Relaxed structures from a DFT study of the aqueous cleavage of the Si-O bond of SiF-O at a corner of the cube Si8O12, whose other corners bear H (a cluster model of SiO2) by H3PO4; 3 further explicit waters

They can include metastable forms and fragments. Learned potentials proposed many of the starting structures.

The reactants' complex (1 F, 16 H, 19 O, 1 P and 8 Si atoms, singlet), relaxed in B3LYP-D4 in a continuum of water:
45
pbc="F F F"
F -1.389 1.765 2.76
Si -1.594 1.049 1.354
O -0.875 -0.392 1.404
Si -0.575 -1.824 0.668
O 0.239 -1.536 -0.707
Si 0.425 -0.722 -2.107
O -0.759 -1.208 -3.128
Si -2.359 -1.409 -3.367
O -2.978 -2.306 -2.152
Si -3.369 -2.491 -0.581
O -2.001 -2.529 0.308
O -4.271 -1.218 -0.1
Si -4.406 0.385 0.156
O -4.268 1.168 -1.266
Si -3.418 1.464 -2.629
O -3.09 0.049 -3.368
O -2.017 2.197 -2.231
Si -0.619 2.167 -1.389
O 0.255 0.879 -1.859
O -0.986 1.993 0.198
O -3.188 0.866 1.139
O 2.717 0.183 0.085
P 2.741 1.531 0.896
O 1.595 1.515 1.971
O 4.054 1.508 1.773
O 2.6 2.689 -0.011
O 2.992 -1.901 1.626
O 6.298 1.074 0.495
O 1.581 -0.554 3.62
H 0.188 -2.687 1.559
H 1.726 -1.012 -2.698
H -2.588 -2.08 -4.643
H -4.119 -3.729 -0.394
H -5.69 0.691 0.779
H -4.194 2.322 -3.518
H 0.108 3.41 -1.608
H 2.849 -0.655 0.642
H 1.588 0.745 2.614
H 4.911 1.35 1.261
H 2.534 -1.556 2.426
H 3.916 -2.023 1.894
H 6.509 1.799 -0.116
H 6.227 0.288 -0.071
H 2.019 -0.395 4.472
H 0.686 -0.858 3.842

The products' complex (1 F, 16 H, 19 O, 1 P and 8 Si atoms, singlet), relaxed in B3LYP-D4 in a continuum of water:
45
pbc="F F F"
F -2.201 -3.051 0.99
Si -1.147 -1.854 0.923
O -0.036 -2.216 -0.175
Si 0.505 -2.04 -1.71
O -0.78 -1.848 -2.689
Si -2.096 -1.02 -3.183
O -1.609 0.294 -4.017
Si -0.739 1.672 -3.897
O 0.739 1.309 -3.317
Si 1.77 0.828 -2.151
O 1.463 -0.729 -1.767
O 1.562 1.747 -0.832
Si 0.891 2.869 0.143
O -0.492 3.432 -0.52
Si -1.861 3.063 -1.318
O -1.495 2.678 -2.861
O -2.562 1.78 -0.598
Si -3.002 0.232 -0.434
O -2.933 -0.538 -1.867
O -1.932 -0.495 0.579
O 0.55 2.185 1.58
O -0.003 -0.233 4.301
P 0.681 -1.028 3.157
O 1.435 -0.201 2.169
O 1.509 -2.11 3.885
O -0.498 -1.795 2.409
O 3.52 -1.285 0.757
O 3.137 -3.37 2.432
O -1.418 1.703 3.42
H 1.258 -3.232 -2.087
H -2.933 -1.864 -4.028
H -0.629 2.298 -5.211
H 3.146 0.936 -2.633
H 1.805 4.006 0.294
H -2.767 4.208 -1.3
H -4.351 0.141 0.118
H -0.609 0.545 3.984
H 0.93 1.282 1.79
H 3.289 -1.37 -0.18
H 3.335 -2.711 1.712
H 2.756 -0.819 1.17
H 2.175 -2.661 3.29
H 2.713 -4.123 1.991
H -2.23 1.373 3.003
H -0.847 2.012 2.677

An intermediate (1 F, 16 H, 19 O, 1 P and 8 Si atoms, singlet), relaxed in B3LYP-D4 in a continuum of water:
45
pbc="F F F"
F -0.454 -0.267 -1.179
Si 0.306 0.015 0.443
O 1.597 0.682 -0.368
Si 1.771 0.877 -1.997
O 0.599 1.851 -2.584
Si -0.996 2.046 -2.879
O -1.533 0.84 -3.835
Si -1.785 -0.757 -4.035
O -0.362 -1.549 -3.979
Si 0.967 -1.934 -3.117
O 1.793 -0.577 -2.74
O 0.531 -2.778 -1.787
Si -0.326 -2.786 -0.398
O -1.918 -2.539 -0.655
Si -3.06 -1.552 -1.281
O -2.775 -1.315 -2.868
O -3.113 -0.113 -0.509
Si -2.329 1.275 -0.159
O -1.872 2.084 -1.5
O -1.016 0.963 0.791
O 0.267 -1.644 0.637
O 2.035 -1.901 2.634
P 1.757 -0.427 3.141
O 1.049 -0.421 4.456
O 3.153 0.253 3.299
O 0.988 0.294 2.014
O -1.058 2.592 3.016
O 4.044 0.983 0.999
O -0.809 1.144 5.034
H 3.062 1.525 -2.22
H -1.179 3.319 -3.572
H -2.407 -0.984 -5.338
H 1.832 -2.784 -3.933
H -0.154 -4.087 0.244
H -4.36 -2.202 -1.123
H -3.23 2.131 0.609
H 1.415 -2.14 1.901
H 3.211 0.903 0.483
H -1.631 0.637 5.159
H -0.953 2.008 2.228
H -0.33 3.232 2.969
H 3.59 0.518 2.411
H 4.656 0.348 0.594
H -0.933 1.769 4.189
H -0.04 0.469 4.804

A reactant or product on its own (1 F, 10 H, 16 O, 1 P and 8 Si atoms, singlet), relaxed in B3LYP-D4 in a continuum of water:
36
pbc="F F F"
O 1.662 4.194 2.239
P 1.815 2.985 1.421
O 1.262 3.19 -0.04
O 3.297 2.493 1.32
O 1.04 1.717 1.98
Si -0.461 1.197 2.347
F -0.836 1.819 3.765
O -1.526 1.734 1.277
Si -2.406 1.593 -0.095
O -1.384 1.511 -1.358
Si -0.303 0.785 -2.323
O 1.142 0.772 -1.514
Si 2.378 -0.302 -1.319
O 3.515 0.541 -0.482
O 1.872 -1.568 -0.443
Si 0.943 -2.875 -0.153
O -0.169 -2.999 -1.342
Si -1.313 -2.22 -2.204
O -0.726 -0.753 -2.62
O -2.638 -2.02 -1.277
Si -3.274 -1.408 0.094
O -3.276 0.222 -0.011
O -2.343 -1.849 1.357
Si -0.94 -1.922 2.175
O 0.189 -2.668 1.275
O -0.431 -0.395 2.472
H 1.279 2.39 -0.616
H 3.441 1.746 0.67
H -3.285 2.749 -0.229
H -0.17 1.529 -3.572
H 2.891 -0.75 -2.616
H 4.404 0.161 -0.384
H 1.757 -4.086 -0.103
H -1.649 -2.985 -3.4
H -4.637 -1.896 0.275
H -1.121 -2.634 3.436
